Relaxed crystal structures

ScHSe (P-6m2), relaxed in r2SCAN+rVV10:
{"group": "P-6m2", "cell": {"a": 3.595, "c": 3.689}, "sites": [["Sc", "1a", 0, 0, 0], ["H", "1c", "1/3", "2/3", 0], ["Se", "1f", "2/3", "1/3", 0.5]]}

MoSeS (P63mc), relaxed in r2SCAN+rVV10:
{"group": "P6_3mc", "cell": {"a": 3.238, "c": 12.734}, "sites": [["Mo", "2b", "1/3", "2/3", 0.25], ["S", "2b", "1/3", "2/3", 0.6305], ["Se", "2b", "1/3", "2/3", 0.883]]}

ZrSeS (P3m1), relaxed in r2SCAN+rVV10:
{"group": "P3m1", "cell": {"a": 3.731, "c": 6.028}, "sites": [["Zr", "1a", 0, 0, 0], ["S", "1b", "1/3", "2/3", 0.2303], ["Se", "1c", "2/3", "1/3", 0.7314]]}

PtGeSe (Pca21), relaxed in r2SCAN+rVV10:
{"group": "Pca2_1", "cell": {"a": 6.032, "b": 6.086, "c": 6.004}, "sites": [["Pt", "4a", 0.0092, 0.2402, 0], ["Ge", "4a", 0.618, 0.8749, 0.6213], ["Se", "4a", 0.3833, 0.6365, 0.3884]]}

PtSnSe (Pca21), relaxed in r2SCAN+rVV10:
{"group": "Pca2_1", "cell": {"a": 6.293, "b": 6.309, "c": 6.27}, "sites": [["Pt", "4a", -0.0014, 0.2551, 0], ["Sn", "4a", 0.6211, 0.8727, 0.6203], ["Se", "4a", 0.3776, 0.6282, 0.3781]]}

WSeS (P-3m1), relaxed in r2SCAN+rVV10:
{"group": "P-3m1", "cell": {"a": 3.234, "c": 12.829}, "sites": [["W", "2d", "1/3", "2/3", 0.2402], ["S", "2d", "2/3", "1/3", 0.121], ["Se", "2d", "2/3", "1/3", 0.3726]]}

WSeS (P-3m1), relaxed in r2SCAN+rVV10:
{"group": "P-3m1", "cell": {"a": 3.237, "c": 12.981}, "sites": [["W", "2c", 0, 0, 0.2379], ["S", "2d", "1/3", "2/3", 0.1202], ["Se", "2d", "1/3", "2/3", 0.3687]]}

ZrSeS (P21/m), relaxed in r2SCAN+rVV10:
{"group": "P2_1/m", "cell": {"a": 6.459, "b": 3.732, "c": 6.074, "beta": 90.67}, "sites": [["Zr", "2e", 0.2548, 0.25, -0.0046], ["S", "2e", 0.5859, 0.25, 0.2353], ["Se", "2e", 0.9134, 0.25, 0.7397]]}

ZrSeS (P-3m1), relaxed in r2SCAN+rVV10:
{"group": "P-3m1", "cell": {"a": 3.731, "c": 12.052}, "sites": [["Zr", "2c", 0, 0, 0.2609], ["S", "2d", "1/3", "2/3", 0.3761], ["Se", "2d", "2/3", "1/3", 0.1266]]}
